Relaxed surfaces of AlAsCdS (Pmn21)

Miller indices refer to the conventional cell with roughly a = 4.1 Å, b = 8.1 Å, c = 5.7 Å. A slab's termination, or an adsorbate's site, needn't be the most stable one. Unless it was free, the lattice is the bulk crystal's, which may come from another functional.

A (010) slab (4 Al, 4 As, 4 Cd and 4 S atoms), relaxed in r2SCAN:
16
Lattice="4.0467 0 0 0 5.8165 0 0 0 28.4425" pbc="T T F"
S 0 1.208 7.096
Cd 2.023 2.59 7.659
Al 0 0.136 9.093
As 2.023 4.586 9.275
As 0 1.657 11.046
Al 2.023 3.042 11.189
Cd 0 5.8 13.028
S 2.023 4.194 13.164
S 0 1.285 15.279
Cd 2.023 2.892 15.414
Al 0 0.133 17.254
As 2.023 4.565 17.396
As 0 1.677 19.168
Al 2.023 3.044 19.35
Cd 0 5.499 20.784
S 2.023 4.116 21.347
